Relaxed structures: Im-3m Li(111) on Pnma Ni3B(010)

2 cells of Li(111) on 2 of Ni3B(010), with [10-1] along [100]; the film is strained by +4.6% and +1.7% in the plane and −1.0% along its normal. The learned potential PET-MAD placed the film on the substrate, for up to three pairs of terminations. DFT then relaxed up to 6 Å on each side of the interface, with the rest of the substrate held and the rest of the film rigid, and the same atoms of each slab alone.

The interface (B16Li24Ni48), relaxed in r2SCAN+rVV10:
88
Lattice="0 5.1392 0 -8.6554 0 0 0 0 35.84" pbc="T T F"
Ni -7.971 1.649 6.599
Ni -3.643 1.649 6.599
Ni -7.185 4.216 6.599
Ni -2.857 4.216 6.599
Ni -5.891 2.423 7.683
Ni -1.563 2.423 7.683
Ni -4.934 4.995 7.684
Ni -0.606 4.995 7.684
B -6.772 0.611 7.756
B -2.444 0.611 7.756
B -8.383 3.183 7.758
B -4.055 3.183 7.758
Ni -7.996 1.638 8.985
Ni -3.668 1.638 8.985
Ni -7.155 4.205 8.986
Ni -2.827 4.205 8.986
Ni -5.828 0.93 9.751
Ni -1.5 0.93 9.751
Ni -4.996 3.501 9.751
Ni -0.668 3.501 9.751
Ni -8.094 0.144 10.994
Ni -3.766 0.144 10.994
B -4.591 1.967 10.979
B -0.263 1.967 10.979
Ni -7.055 2.713 10.994
Ni -2.727 2.713 10.994
B -6.232 4.537 10.981
B -1.904 4.537 10.981
Ni -5.822 0.927 12.208
Ni -1.494 0.927 12.208
Ni -4.997 3.496 12.208
Ni -0.669 3.496 12.208
Ni -7.986 1.643 13.015
Ni -3.658 1.643 13.015
Ni -7.161 4.213 13.015
Ni -2.833 4.213 13.015
B -6.754 0.607 14.242
B -2.431 0.604 14.245
Ni -5.935 2.437 14.233
Ni -1.595 2.43 14.243
B -8.385 3.173 14.247
B -4.064 3.177 14.242
Ni -4.883 5.008 14.235
Ni -0.566 4.999 14.243
Ni -7.983 1.646 15.478
Ni -3.641 1.657 15.476
Ni -7.174 4.23 15.478
Ni -2.829 4.216 15.474
Ni -5.007 3.498 16.249
Ni -5.807 0.931 16.264
Ni -1.479 0.925 16.29
Ni -0.679 3.494 16.289
Ni -8.067 0.127 17.545
Ni -3.732 0.131 17.5
B -4.604 1.97 17.5
B -0.267 1.967 17.529
Ni -7.069 2.7 17.504
Ni -2.754 2.7 17.537
B -1.877 4.543 17.538
B -6.211 4.55 17.494
Ni -5.785 0.919 18.716
Ni -1.441 0.914 18.744
Ni -5.002 3.498 18.669
Ni -0.726 3.463 18.74
Li -3.621 1.477 19.618
Li -7.159 4.104 19.558
Li -7.885 1.66 19.668
Li -2.92 4.167 19.652
Li -0.536 4.875 20.89
Li -5.202 2.892 21.023
Li -1.575 2.326 21.201
Li -5.739 0.312 21.411
Li -2.948 5.098 22.445
Li -7.54 2.673 22.459
Li -4.169 2.551 23.549
Li -8.501 0.085 23.566
Li -5.608 0.027 24.452
Li -1.28 2.596 24.452
Li -2.707 0.028 25.322
Li -7.035 2.597 25.322
Li -8.465 0.03 26.429
Li -4.138 2.6 26.429
Li -5.573 0.031 27.481
Li -1.245 2.6 27.481
Li -2.664 0.038 28.129
Li -6.992 2.607 28.129
Li -8.41 0.039 29.372
Li -4.082 2.609 29.372

The strained slab of Im-3m Li(111) alone (Li24), relaxed in r2SCAN+rVV10:
24
Lattice="0 5.1392 0 -8.6554 0 0 0 0 24" pbc="T T F"
Li -5.704 0.052 6.559
Li -1.338 2.61 6.561
Li -2.784 0.042 7.767
Li -7.101 2.621 7.787
Li -8.532 0.049 8.428
Li -4.196 2.612 8.427
Li -5.63 0.045 9.527
Li -1.299 2.621 9.528
Li -2.722 0.05 10.577
Li -7.048 2.614 10.587
Li -8.471 0.051 11.458
Li -4.146 2.624 11.458
Li -5.569 0.058 12.521
Li -1.241 2.628 12.521
Li -2.668 0.06 13.391
Li -6.996 2.629 13.391
Li -8.427 0.062 14.498
Li -4.099 2.632 14.498
Li -5.534 0.063 15.55
Li -1.206 2.632 15.55
Li -2.625 0.069 16.198
Li -6.953 2.639 16.198
Li -8.371 0.071 17.441
Li -4.043 2.64 17.441

The interface (B16Li24Ni48), relaxed in r2SCAN+rVV10:
88
Lattice="0 5.1392 0 -8.6554 0 0 0 0 35.84" pbc="T T F"
Ni -5.935 2.408 6.704
Ni -1.607 2.408 6.704
Ni -4.889 4.976 6.701
Ni -0.561 4.976 6.701
B -6.66 0.619 6.849
B -2.333 0.619 6.849
B -8.49 3.189 6.848
B -4.162 3.189 6.848
Ni -8.014 1.612 7.798
Ni -3.686 1.612 7.798
Ni -7.138 4.181 7.798
Ni -2.811 4.181 7.798
Ni -5.839 0.917 8.736
Ni -1.511 0.917 8.736
Ni -4.986 3.49 8.736
Ni -0.658 3.49 8.736
Ni -8.084 0.148 9.92
Ni -3.756 0.148 9.92
B -4.584 1.964 9.949
B -0.256 1.964 9.949
Ni -7.065 2.716 9.919
Ni -2.738 2.716 9.919
B -6.241 4.532 9.953
B -1.913 4.532 9.953
Ni -5.822 0.927 11.163
Ni -1.494 0.927 11.163
Ni -4.997 3.496 11.163
Ni -0.669 3.496 11.163
Ni -7.986 1.643 11.97
Ni -3.658 1.643 11.97
Ni -7.161 4.213 11.97
Ni -2.833 4.213 11.97
B -6.758 0.605 13.201
B -2.43 0.605 13.201
Ni -5.927 2.431 13.201
Ni -1.599 2.431 13.201
B -8.389 3.174 13.201
B -4.061 3.174 13.201
Ni -4.893 5.001 13.201
Ni -0.565 5.001 13.201
Ni -7.971 1.652 14.44
Ni -3.648 1.651 14.439
Ni -7.173 4.221 14.44
Ni -2.847 4.221 14.44
Ni -5.809 0.92 15.232
Ni -1.478 0.921 15.218
Ni -5.014 3.492 15.227
Ni -0.679 3.494 15.225
Ni -8.065 0.156 16.5
Ni -3.755 0.159 16.499
B -4.602 1.963 16.473
B -0.27 1.967 16.464
Ni -7.073 2.726 16.501
Ni -2.742 2.717 16.484
B -6.209 4.54 16.489
B -1.891 4.531 16.46
Ni -5.835 0.938 17.69
Ni -1.496 0.919 17.653
Ni -4.985 3.485 17.671
Ni -0.65 3.49 17.676
Ni -7.96 1.62 18.513
Ni -3.59 1.649 18.512
Ni -7.203 4.188 18.513
Ni -2.84 4.185 18.451
Li -4.912 4.992 19.564
Li -1.396 2.287 19.665
Li -5.777 2.46 19.696
Li -0.864 4.942 19.735
Li -7.077 0.442 20.598
Li -3.376 3.213 20.625
Li -7.986 3.091 21.047
Li -3.322 0.735 21.356
Li -0.58 0.86 22.449
Li -5.362 3.614 22.435
Li -2.042 3.494 23.195
Li -6.291 1.052 23.33
Li -3.447 1.028 24.323
Li -7.774 3.598 24.323
Li -0.546 1.03 25.193
Li -4.874 3.599 25.193
Li -6.304 1.032 26.3
Li -1.976 3.602 26.3
Li -3.412 1.033 27.352
Li -7.739 3.602 27.352
Li -0.503 1.039 28
Li -4.831 3.609 28
Li -6.249 1.041 29.243
Li -1.921 3.61 29.243

The interface (B16Li24Ni48), relaxed in r2SCAN+rVV10:
88
Lattice="0 5.1392 0 -8.6554 0 0 0 0 38.4" pbc="T T F"
Ni -5.771 0.912 7.62
Ni -1.444 0.912 7.62
Ni -5.048 3.484 7.62
Ni -0.72 3.484 7.62
Ni -7.945 1.646 8.199
Ni -3.617 1.646 8.199
Ni -7.202 4.216 8.201
Ni -2.874 4.216 8.201
B -6.768 0.588 9.453
B -2.44 0.588 9.453
Ni -5.949 2.427 9.506
Ni -1.621 2.427 9.506
B -8.381 3.156 9.451
B -4.053 3.156 9.451
Ni -4.869 4.996 9.506
Ni -0.541 4.996 9.506
Ni -7.995 1.637 10.704
Ni -3.667 1.637 10.704
Ni -7.154 4.207 10.704
Ni -2.826 4.207 10.704
Ni -5.829 0.929 11.506
Ni -1.501 0.929 11.506
Ni -4.991 3.499 11.506
Ni -0.663 3.499 11.506
Ni -8.091 0.138 12.729
Ni -3.763 0.138 12.729
B -4.594 1.965 12.729
B -0.266 1.965 12.729
Ni -7.056 2.708 12.729
Ni -2.729 2.708 12.729
B -6.225 4.535 12.729
B -1.898 4.535 12.729
Ni -5.822 0.927 13.96
Ni -1.494 0.927 13.96
Ni -4.997 3.496 13.96
Ni -0.669 3.496 13.96
Ni -7.979 1.639 14.745
Ni -7.168 4.208 14.749
Ni -3.656 1.653 14.763
Ni -2.836 4.221 14.763
B -6.733 0.6 15.962
B -2.443 0.623 15.986
Ni -5.906 2.431 16.029
Ni -1.619 2.447 16.028
B -8.416 3.171 15.959
B -4.042 3.184 15.999
Ni -4.875 5.006 16.014
Ni -0.589 5.001 16.028
Ni -7.988 1.641 17.166
Ni -3.691 1.666 17.235
Ni -7.17 4.214 17.176
Ni -2.803 4.263 17.233
Ni -5.824 0.866 18.103
Ni -1.523 1.009 18.122
Ni -0.659 3.465 18.13
Ni -4.959 3.563 18.104
B -0.039 1.909 19.032
B -6.437 4.467 19.045
B -1.918 4.548 19.132
B -4.604 1.951 19.161
Ni -6.927 2.639 19.212
Ni -8.206 0.082 19.317
Ni -2.832 2.785 19.303
Ni -3.689 0.209 19.369
Li -1.398 1.222 20.635
Li -5.009 3.618 20.638
Li -6.273 0.877 20.802
Li -7.983 3.482 21.275
Li -2.269 4.011 21.365
Li -3.725 1.443 21.646
Li -8.638 0.89 22.982
Li -4.574 4.018 23.251
Li -5.862 1.389 23.882
Li -1.491 3.485 23.939
Li -2.858 1.051 24.632
Li -7.273 3.782 24.729
Li -8.589 1.111 25.931
Li -4.261 3.681 25.931
Li -5.688 1.113 26.8
Li -1.361 3.682 26.8
Li -2.791 1.115 27.908
Li -7.119 3.685 27.908
Li -8.554 1.116 28.959
Li -4.226 3.685 28.959
Li -5.646 1.123 29.607
Li -1.318 3.692 29.607
Li -2.736 1.124 30.851
Li -7.064 3.693 30.851
